Relaxed structures: SrRhSn

One point defect at a time was put into SrRhSn: Rh vacancy; Sn vacancy; B interstitial. The perfect cell has 24 atoms. Its lattice was held, and the atoms relaxed.

SrRhSn (P4/nmm), relaxed in PBEsol:
{"group": "P4/nmm", "origin": 2, "cell": {"a": 4.479, "c": 7.481}, "sites": [["Rh", "2a", 0.25, 0.75, 0], ["Sn", "2c", 0.25, 0.25, 0.8079], ["Sr", "2c", 0.25, 0.25, 0.3163]]}

A neutral Rh vacancy in SrRhSn (P4/nmm), 24-atom cell, relaxed in r2SCAN:
{"group": "I-4m2", "cell": {"a": 9.086, "c": 15.025}, "sites": [["Rh", "2b", 0, 0, 0.5], ["Rh", "4f", 0, 0.5, 0.5006], ["Rh", "8g", 0.2428, 0.2428, 0.5], ["Sn", "8i", 0, 0.2419, 0.0827], ["Sn", "8i", 0, 0.2464, 0.597], ["Sr", "8i", 0, 0.2483, 0.8445], ["Sr", "8i", 0, 0.255, 0.3428]]}

A neutral Rh vacancy in SrRhSn (P4/nmm), 24-atom cell, relaxed in PBEsol:
{"group": "I-4m2", "cell": {"a": 8.959, "c": 14.961}, "sites": [["Rh", "2b", 0, 0, 0.5], ["Rh", "4f", 0, 0.5, 0.5014], ["Rh", "8g", 0.2408, 0.2408, 0.5], ["Sn", "8i", 0, 0.2345, 0.0795], ["Sn", "8i", 0, 0.2458, 0.5998], ["Sr", "8i", 0, 0.2492, 0.8416], ["Sr", "8i", 0, 0.2587, 0.3437]]}

A neutral Sn vacancy in SrRhSn (P4/nmm), 24-atom cell, relaxed in r2SCAN:
{"group": "I4mm", "cell": {"a": 9.086, "c": 15.025}, "sites": [["Rh", "8d", 0, 0.2465, 0.9968], ["Rh", "8d", 0, 0.255, 0.5034], ["Sn", "2a", 0, 0, 0.8985], ["Sn", "4b", 0, 0.5, 0.4073], ["Sn", "8c", 0.2486, 0.2486, 0.0919], ["Sr", "2a", 0, 0, 0.1494], ["Sr", "2a", 0, 0, 0.6556], ["Sr", "4b", 0, 0.5, 0.1554], ["Sr", "8c", 0.2363, 0.2363, 0.3497]]}

A neutral Sn vacancy in SrRhSn (P4/nmm), 24-atom cell, relaxed in PBEsol:
{"group": "I4mm", "cell": {"a": 8.959, "c": 14.961}, "sites": [["Rh", "8d", 0, 0.2416, 0.5005], ["Rh", "8d", 0, 0.2428, 0.9978], ["Sn", "2a", 0, 0, 0.8945], ["Sn", "4b", 0, 0.5, 0.412], ["Sn", "8c", 0.2492, 0.2492, 0.0931], ["Sr", "2a", 0, 0, 0.1526], ["Sr", "2a", 0, 0, 0.6593], ["Sr", "4b", 0, 0.5, 0.1543], ["Sr", "8c", 0.2374, 0.2374, 0.348]]}

A neutral B interstitial in SrRhSn (P4/nmm), 24-atom cell, relaxed in r2SCAN:
{"group": "I4mm", "cell": {"a": 9.086, "c": 15.025}, "sites": [["B", "2a", 0, 0, 0.2461], ["Rh", "8d", 0, 0.2287, 0.2557], ["Rh", "8d", 0, 0.2551, 0.7518], ["Sn", "2a", 0, 0, 0.397], ["Sn", "2a", 0, 0, 0.8404], ["Sn", "4b", 0, 0.5, 0.3453], ["Sn", "8c", 0.2471, 0.2471, 0.1577], ["Sr", "2a", 0, 0, 0.0698], ["Sr", "2a", 0, 0, 0.6066], ["Sr", "4b", 0, 0.5, 0.0977], ["Sr", "8c", 0.2478, 0.2478, 0.9098]]}

A neutral B interstitial in SrRhSn (P4/nmm), 24-atom cell, relaxed in PBEsol:
{"group": "I4mm", "cell": {"a": 8.959, "c": 14.961}, "sites": [["B", "2a", 0, 0, 0.2431], ["Rh", "8d", 0, 0.2314, 0.2573], ["Rh", "8d", 0, 0.2559, 0.7513], ["Sn", "2a", 0, 0, 0.395], ["Sn", "2a", 0, 0, 0.8406], ["Sn", "4b", 0, 0.5, 0.3487], ["Sn", "8c", 0.246, 0.246, 0.156], ["Sr", "2a", 0, 0, 0.068], ["Sr", "2a", 0, 0, 0.606], ["Sr", "4b", 0, 0.5, 0.0962], ["Sr", "8c", 0.2467, 0.2467, 0.9113]]}
